Relaxed structures: P-3m1 MgBr2(0001) on R-3m NaInSe2(01-12)

12 cells of MgBr2(0001) on 5 of NaInSe2(01-12), with [11-20] along [01-1-1]; the film is strained by +0.1% and −4.9% in the plane and +2.0% along its normal. The learned potential PET-MAD placed the film on the substrate, for up to three pairs of terminations. DFT then relaxed up to 6 Å on each side of the interface, with the rest of the substrate held and the rest of the film rigid, and the same atoms of each slab alone.

The interface (72 Br, 35 In, 36 Mg, 35 Na and 70 Se atoms), relaxed in r2SCAN+rVV10:
248
Lattice="0 7.27 0 -19.8975 0 0 0 0 56" pbc="T T F"
Se -19.872 5.424 7.11
Se -15.892 5.424 7.11
Se -11.913 5.424 7.11
Se -7.933 5.424 7.11
Se -3.954 5.424 7.11
Na -19.889 0.602 8.718
Na -15.91 0.602 8.718
Na -11.931 0.602 8.718
Na -7.951 0.602 8.718
Na -3.971 0.602 8.718
In -17.886 4.713 8.673
In -13.907 4.713 8.673
In -9.927 4.713 8.673
In -5.948 4.713 8.673
In -1.968 4.713 8.673
Se -15.923 3.268 10.153
Se -11.944 3.268 10.153
Se -7.964 3.268 10.153
Se -3.985 3.268 10.153
Se -0.005 3.268 10.153
Se -17.902 6.663 10.517
Se -13.923 6.663 10.517
Se -9.943 6.663 10.517
Se -5.964 6.663 10.517
Se -1.984 6.663 10.517
Na -17.906 1.908 11.956
Na -13.927 1.908 11.956
Na -9.947 1.908 11.956
Na -5.968 1.908 11.956
Na -1.988 1.908 11.956
In -15.916 5.431 11.983
In -11.937 5.431 11.983
In -7.957 5.431 11.983
In -3.978 5.431 11.983
In 0.002 5.431 11.983
Se -17.908 4.356 13.552
Se -13.928 4.356 13.552
Se -9.949 4.356 13.552
Se -5.969 4.356 13.552
Se -1.99 4.356 13.552
Se -15.918 0.382 13.665
Se -11.938 0.382 13.665
Se -7.959 0.382 13.665
Se -3.979 0.382 13.665
Se 0 0.382 13.665
Na -15.918 2.913 15.243
Na -11.938 2.913 15.243
Na -7.959 2.913 15.243
Na -3.979 2.913 15.243
Na 0 2.913 15.243
In -17.908 6.548 15.243
In -13.928 6.548 15.243
In -9.949 6.548 15.243
In -5.969 6.548 15.243
In -1.99 6.548 15.243
Se -15.918 5.445 16.822
Se -11.938 5.445 16.822
Se -7.959 5.445 16.822
Se -3.979 5.445 16.822
Se 0 5.445 16.822
Se -17.908 1.471 16.934
Se -13.928 1.471 16.934
Se -9.949 1.471 16.934
Se -5.969 1.471 16.934
Se -1.99 1.471 16.934
In -15.918 0.367 18.513
In -11.938 0.367 18.513
In -7.959 0.367 18.513
In -3.979 0.367 18.513
In 0 0.367 18.513
Na -17.908 4.003 18.513
Na -13.928 4.003 18.513
Na -9.949 4.003 18.513
Na -5.969 4.003 18.513
Na -1.99 4.003 18.513
Se -17.908 6.534 20.091
Se -13.928 6.534 20.091
Se -9.949 6.534 20.091
Se -5.969 6.534 20.091
Se -1.99 6.534 20.091
Se -15.918 2.56 20.204
Se -11.938 2.56 20.204
Se -7.959 2.56 20.204
Se -3.979 2.56 20.204
Se 0 2.56 20.204
In -17.908 1.457 21.783
In -13.928 1.457 21.783
In -9.949 1.457 21.783
In -5.969 1.457 21.783
In -1.99 1.457 21.783
Na -15.918 5.092 21.783
Na -11.938 5.092 21.783
Na -7.959 5.092 21.783
Na -3.979 5.092 21.783
Na 0 5.092 21.783
Se -15.918 0.353 23.361
Se -11.938 0.353 23.361
Se -7.959 0.353 23.361
Se -3.979 0.353 23.361
Se 0 0.353 23.361
Se -17.908 3.65 23.474
Se -13.928 3.65 23.474
Se -9.949 3.65 23.474
Se -5.969 3.65 23.474
Se -1.99 3.65 23.474
In -19.893 2.563 25.045
In -15.915 2.571 25.049
In -11.942 2.568 25.048
In -7.96 2.564 25.044
In -3.977 2.585 25.047
Na -17.906 6.113 25.056
Na -13.929 6.112 25.063
Na -9.948 6.111 25.056
Na -5.964 6.11 25.056
Na -2.001 6.108 25.06
Se -17.892 1.35 26.524
Se -13.928 1.347 26.527
Se -9.957 1.347 26.519
Se -5.961 1.35 26.516
Se -1.992 1.349 26.517
Se -15.932 4.78 26.849
Se -3.987 4.787 26.821
Se -11.937 4.775 26.859
Se -7.97 4.762 26.872
Se -0.004 4.763 26.871
Na -7.946 0.127 28.329
Na -0.002 0.13 28.333
In -17.887 3.321 28.347
In -13.915 3.349 28.311
In -5.982 3.338 28.316
In -1.957 3.332 28.321
Na -11.93 0.138 28.417
Na -15.917 0.156 28.432
Na -3.975 0.161 28.398
In -9.947 3.306 28.352
Se -19.872 2.571 29.879
Se -11.952 2.638 29.893
Se -7.955 2.568 29.881
Se -15.881 2.666 29.896
Se -3.971 2.698 29.862
Br -13.883 0.264 32.999
Br -13.881 3.895 33.04
Br -17.231 5.703 33.043
Br -10.538 5.712 33.034
Br -17.259 2.066 33.118
Br -10.5 2.071 33.116
Br -7.216 0.259 33.159
Br -0.653 0.256 33.168
Br -7.2 3.904 33.208
Br -0.667 3.903 33.213
Br -3.941 5.709 33.195
Br -3.93 2.06 33.294
Mg -18.324 0.251 34.65
Mg -11.68 0.259 34.576
Mg -15.013 2.08 34.566
Mg -11.685 3.896 34.578
Mg -15.007 5.713 34.556
Mg -8.357 2.081 34.693
Mg -18.33 3.895 34.653
Mg -8.366 5.716 34.672
Mg -1.744 5.715 34.741
Mg -5.051 0.248 34.771
Mg -1.731 2.077 34.77
Mg -5.051 3.898 34.776
Br -16.091 0.25 36.12
Br -12.817 2.071 36.098
Br -16.101 3.898 36.121
Br -12.808 5.716 36.094
Br -9.516 0.248 36.174
Br -19.406 2.067 36.225
Br -9.524 3.905 36.175
Br -19.396 5.714 36.212
Br -2.839 0.244 36.294
Br -6.202 2.068 36.276
Br -2.852 3.902 36.294
Br -6.19 5.713 36.272
Br -13.968 0.251 39.481
Br -7.335 0.251 39.481
Br -0.703 0.251 39.481
Br -17.284 2.068 39.481
Br -10.651 2.068 39.481
Br -4.019 2.068 39.481
Br -13.968 3.886 39.481
Br -7.335 3.886 39.481
Br -0.703 3.886 39.481
Br -17.284 5.703 39.481
Br -10.651 5.703 39.481
Br -4.019 5.703 39.481
Mg -18.399 0.251 41.011
Mg -11.767 0.251 41.011
Mg -5.135 0.251 41.011
Mg -15.083 2.068 41.011
Mg -8.451 2.068 41.011
Mg -1.818 2.068 41.011
Mg -18.399 3.886 41.011
Mg -11.767 3.886 41.011
Mg -5.135 3.886 41.011
Mg -15.083 5.703 41.011
Mg -8.451 5.703 41.011
Mg -1.818 5.703 41.011
Br -16.198 0.25 42.539
Br -9.566 0.25 42.539
Br -2.933 0.25 42.539
Br -19.515 2.068 42.539
Br -12.882 2.068 42.539
Br -6.25 2.068 42.539
Br -16.198 3.885 42.539
Br -9.566 3.885 42.539
Br -2.933 3.885 42.539
Br -19.515 5.703 42.539
Br -12.882 5.703 42.539
Br -6.25 5.703 42.539
Br -14.024 0.247 45.826
Br -7.392 0.247 45.826
Br -0.759 0.247 45.826
Br -17.34 2.064 45.826
Br -10.708 2.064 45.826
Br -4.075 2.064 45.826
Br -14.024 3.882 45.826
Br -7.392 3.882 45.826
Br -0.759 3.882 45.826
Br -17.34 5.699 45.826
Br -10.708 5.699 45.826
Br -4.075 5.699 45.826
Mg -18.462 0.248 47.355
Mg -11.829 0.248 47.355
Mg -5.197 0.248 47.355
Mg -15.146 2.066 47.355
Mg -8.513 2.066 47.355
Mg -1.881 2.066 47.355
Mg -18.462 3.883 47.355
Mg -11.829 3.883 47.355
Mg -5.197 3.883 47.355
Mg -15.146 5.701 47.355
Mg -8.513 5.701 47.355
Mg -1.881 5.701 47.355
Br -16.263 0.246 48.89
Br -9.631 0.246 48.89
Br -2.998 0.246 48.89
Br -19.579 2.064 48.89
Br -12.947 2.064 48.89
Br -6.314 2.064 48.89
Br -16.263 3.881 48.89
Br -9.631 3.881 48.89
Br -2.998 3.881 48.89
Br -19.579 5.699 48.89
Br -12.947 5.699 48.89
Br -6.314 5.699 48.89

The strained slab of P-3m1 MgBr2(0001) alone (72 Br and 36 Mg atoms), relaxed in r2SCAN+rVV10:
108
Lattice="0 7.27 0 -19.8975 0 0 0 0 28.8" pbc="T T F"
Br -13.892 0.25 6.516
Br -7.261 0.252 6.515
Br -0.629 0.251 6.518
Br -17.209 2.069 6.517
Br -10.576 2.069 6.516
Br -3.946 2.068 6.515
Br -13.892 3.886 6.515
Br -7.261 3.886 6.516
Br -0.628 3.886 6.516
Br -17.209 5.703 6.517
Br -10.575 5.704 6.515
Br -3.946 5.704 6.517
Mg -18.33 0.253 8.053
Mg -11.697 0.253 8.053
Mg -5.066 0.254 8.054
Mg -15.013 2.071 8.052
Mg -8.381 2.071 8.053
Mg -1.75 2.071 8.054
Mg -18.33 3.888 8.053
Mg -11.697 3.889 8.053
Mg -5.066 3.888 8.054
Mg -15.013 5.705 8.053
Mg -8.38 5.706 8.053
Mg -1.751 5.706 8.054
Br -16.132 0.251 9.582
Br -9.499 0.251 9.584
Br -2.869 0.25 9.584
Br -19.449 2.068 9.583
Br -12.815 2.068 9.582
Br -6.184 2.069 9.585
Br -16.131 3.885 9.582
Br -9.499 3.887 9.583
Br -2.868 3.886 9.585
Br -19.449 5.703 9.583
Br -12.815 5.704 9.585
Br -6.183 5.703 9.583
Br -13.968 0.251 12.876
Br -7.335 0.251 12.876
Br -0.703 0.251 12.876
Br -17.284 2.068 12.876
Br -10.651 2.068 12.876
Br -4.019 2.068 12.876
Br -13.968 3.886 12.876
Br -7.335 3.886 12.876
Br -0.703 3.886 12.876
Br -17.284 5.703 12.876
Br -10.651 5.703 12.876
Br -4.019 5.703 12.876
Mg -18.399 0.251 14.406
Mg -11.767 0.251 14.406
Mg -5.135 0.251 14.406
Mg -15.083 2.068 14.406
Mg -8.451 2.068 14.406
Mg -1.818 2.068 14.406
Mg -18.399 3.886 14.406
Mg -11.767 3.886 14.406
Mg -5.135 3.886 14.406
Mg -15.083 5.703 14.406
Mg -8.451 5.703 14.406
Mg -1.818 5.703 14.406
Br -16.198 0.25 15.934
Br -9.566 0.25 15.934
Br -2.933 0.25 15.934
Br -19.515 2.068 15.934
Br -12.882 2.068 15.934
Br -6.25 2.068 15.934
Br -16.198 3.885 15.934
Br -9.566 3.885 15.934
Br -2.933 3.885 15.934
Br -19.515 5.703 15.934
Br -12.882 5.703 15.934
Br -6.25 5.703 15.934
Br -14.024 0.247 19.221
Br -7.392 0.247 19.221
Br -0.759 0.247 19.221
Br -17.34 2.064 19.221
Br -10.708 2.064 19.221
Br -4.075 2.064 19.221
Br -14.024 3.882 19.221
Br -7.392 3.882 19.221
Br -0.759 3.882 19.221
Br -17.34 5.699 19.221
Br -10.708 5.699 19.221
Br -4.075 5.699 19.221
Mg -18.462 0.248 20.75
Mg -11.829 0.248 20.75
Mg -5.197 0.248 20.75
Mg -15.146 2.066 20.75
Mg -8.513 2.066 20.75
Mg -1.881 2.066 20.75
Mg -18.462 3.883 20.75
Mg -11.829 3.883 20.75
Mg -5.197 3.883 20.75
Mg -15.146 5.701 20.75
Mg -8.513 5.701 20.75
Mg -1.881 5.701 20.75
Br -16.263 0.246 22.285
Br -9.631 0.246 22.285
Br -2.998 0.246 22.285
Br -19.579 2.064 22.285
Br -12.947 2.064 22.285
Br -6.314 2.064 22.285
Br -16.263 3.881 22.285
Br -9.631 3.881 22.285
Br -2.998 3.881 22.285
Br -19.579 5.699 22.285
Br -12.947 5.699 22.285
Br -6.314 5.699 22.285
